Relaxed crystal structures

BiGeSe3 (R3m), relaxed in r2SCAN+rVV10:
{"group": "R3m", "cell": {"a": 3.913, "c": 28.673}, "sites": [["Ge", "3a", 0, 0, 0.6073], ["Bi", "3a", 0, 0, 0.4049], ["Se", "3a", 0, 0, 0.0015], ["Se", "3a", 0, 0, 0.7974], ["Se", "3a", 0, 0, 0.2273]]}

GeAsTe3 (R3m), relaxed in r2SCAN+rVV10:
{"group": "R3m", "cell": {"a": 3.993, "c": 30.129}, "sites": [["Ge", "3a", 0, 0, 0.602], ["As", "3a", 0, 0, 0.3943], ["Te", "3a", 0, 0, 0.0005], ["Te", "3a", 0, 0, 0.7822], ["Te", "3a", 0, 0, 0.2173]]}

SnSbSe3 (R3m), relaxed in r2SCAN+rVV10:
{"group": "R3m", "cell": {"a": 3.988, "c": 28.728}, "sites": [["Sn", "3a", 0, 0, 0.6012], ["Sb", "3a", 0, 0, 0.3987], ["Se", "3a", 0, 0, 0.0008], ["Se", "3a", 0, 0, 0.787], ["Se", "3a", 0, 0, 0.2157]]}

SnSbSe3 (P21/m), relaxed in r2SCAN+rVV10:
{"group": "P2_1/m", "cell": {"a": 6.934, "b": 3.958, "c": 10.305, "beta": 99.88}, "sites": [["Sn", "2e", 0.2306, 0.25, -0.0143], ["Sb", "2e", 0.3631, 0.25, 0.3534], ["Se", "2e", 0.541, 0.25, 0.8371], ["Se", "2e", 0.7394, 0.25, 0.4795], ["Se", "2e", 0.9653, 0.25, 0.1685]]}

SnSbSe3 (P21/m), relaxed in r2SCAN+rVV10:
{"group": "P2_1/m", "cell": {"a": 6.929, "b": 3.993, "c": 9.661, "beta": 90.41}, "sites": [["Sn", "2e", 0.0814, 0.25, 0.1878], ["Sb", "2e", 0.4134, 0.25, 0.8028], ["Se", "2e", 0.079, 0.25, 0.6497], ["Se", "2e", 0.4163, 0.25, 0.3517], ["Se", "2e", 0.7504, 0.25, 0.9983]]}

BiSnSe3 (R3m), relaxed in r2SCAN+rVV10:
{"group": "R3m", "cell": {"a": 4.04, "c": 29.061}, "sites": [["Sn", "3a", 0, 0, 0.6015], ["Bi", "3a", 0, 0, 0.4005], ["Se", "3a", 0, 0, -0.001], ["Se", "3a", 0, 0, 0.7897], ["Se", "3a", 0, 0, 0.2174]]}

SnAsTe3 (P21/m), relaxed in r2SCAN:
{"group": "P2_1/m", "cell": {"a": 7.543, "b": 4.092, "c": 10.76, "beta": 103.9}, "sites": [["Sn", "2e", 0.2303, 0.25, -0.0019], ["As", "2e", 0.3852, 0.25, 0.3542], ["Te", "2e", 0.5172, 0.25, 0.8222], ["Te", "2e", 0.7288, 0.25, 0.4967], ["Te", "2e", 0.9771, 0.25, 0.1749]]}

PbBiSe3 (R3m), relaxed in r2SCAN+rVV10:
{"group": "R3m", "cell": {"a": 4.137, "c": 28.582}, "sites": [["Pb", "3a", 0, 0, 0.5996], ["Bi", "3a", 0, 0, 0.4024], ["Se", "3a", 0, 0, 0.0045], ["Se", "3a", 0, 0, 0.7914], ["Se", "3a", 0, 0, 0.2127]]}

PbBiSe3 (Cm), no spin, relaxed in r2SCAN+rVV10:
{"group": "Cm", "cell": {"a": 7.151, "b": 4.198, "c": 10.049, "beta": 109.58}, "sites": [["Pb", "2a", 0.5912, 0, 0.7988], ["Bi", "2a", 0.4205, 0, 0.2116], ["Se", "2a", 0.0013, 0, 0.022], ["Se", "2a", 0.8354, 0, 0.3822], ["Se", "2a", 0.1813, 0, 0.635]]}

PbSbTe3 (Cm), relaxed in r2SCAN:
{"group": "Cm", "cell": {"a": 7.559, "b": 4.412, "c": 10.878, "beta": 109.08}, "sites": [["Pb", "2a", 0.584, 0, 0.802], ["Sb", "2a", 0.4048, 0, 0.2056], ["Te", "2a", -0.0072, 0, 0.0268], ["Te", "2a", 0.8157, 0, 0.3718], ["Te", "2a", 0.1715, 0, 0.6351]]}

GeAsPo3 (P21/m), relaxed in r2SCAN:
{"group": "P2_1/m", "cell": {"a": 7.388, "b": 4.047, "c": 10.973, "beta": 104.61}, "sites": [["Ge", "2e", 0.2258, 0.25, 0.011], ["As", "2e", 0.383, 0.25, 0.3495], ["Po", "2e", 0.5091, 0.25, 0.8256], ["Po", "2e", 0.7486, 0.25, 0.498], ["Po", "2e", 0.9639, 0.25, 0.1657]]}

SnSbSe3 (P-3m1), relaxed in r2SCAN:
{"group": "P-3m1", "cell": {"a": 4.007, "c": 20.077}, "sites": [["Sn", "1a", 0, 0, 0], ["Sn", "1b", 0, 0, 0.5], ["Sb", "2d", "1/3", "2/3", 0.8125], ["Se", "2d", "1/3", "2/3", 0.0913], ["Se", "2c", 0, 0, 0.2641], ["Se", "2d", "1/3", "2/3", 0.4242]]}

SiAsTe3 (R3m), relaxed in r2SCAN:
{"group": "R3m", "cell": {"a": 3.959, "c": 30.99}, "sites": [["Si", "3a", 0, 0, 0.606], ["As", "3a", 0, 0, 0.3919], ["Te", "3a", 0, 0, -0.0036], ["Te", "3a", 0, 0, 0.7781], ["Te", "3a", 0, 0, 0.2247]]}

BiSnSe3 (P21/m), relaxed in r2SCAN+rVV10:
{"group": "P2_1/m", "cell": {"a": 6.82, "b": 4.047, "c": 10.479, "beta": 98.53}, "sites": [["Sn", "2e", 0.2291, 0.25, -0.0162], ["Bi", "2e", 0.3551, 0.25, 0.3541], ["Se", "2e", 0.5538, 0.25, 0.8497], ["Se", "2e", 0.755, 0.25, 0.481], ["Se", "2e", 0.9573, 0.25, 0.1685]]}
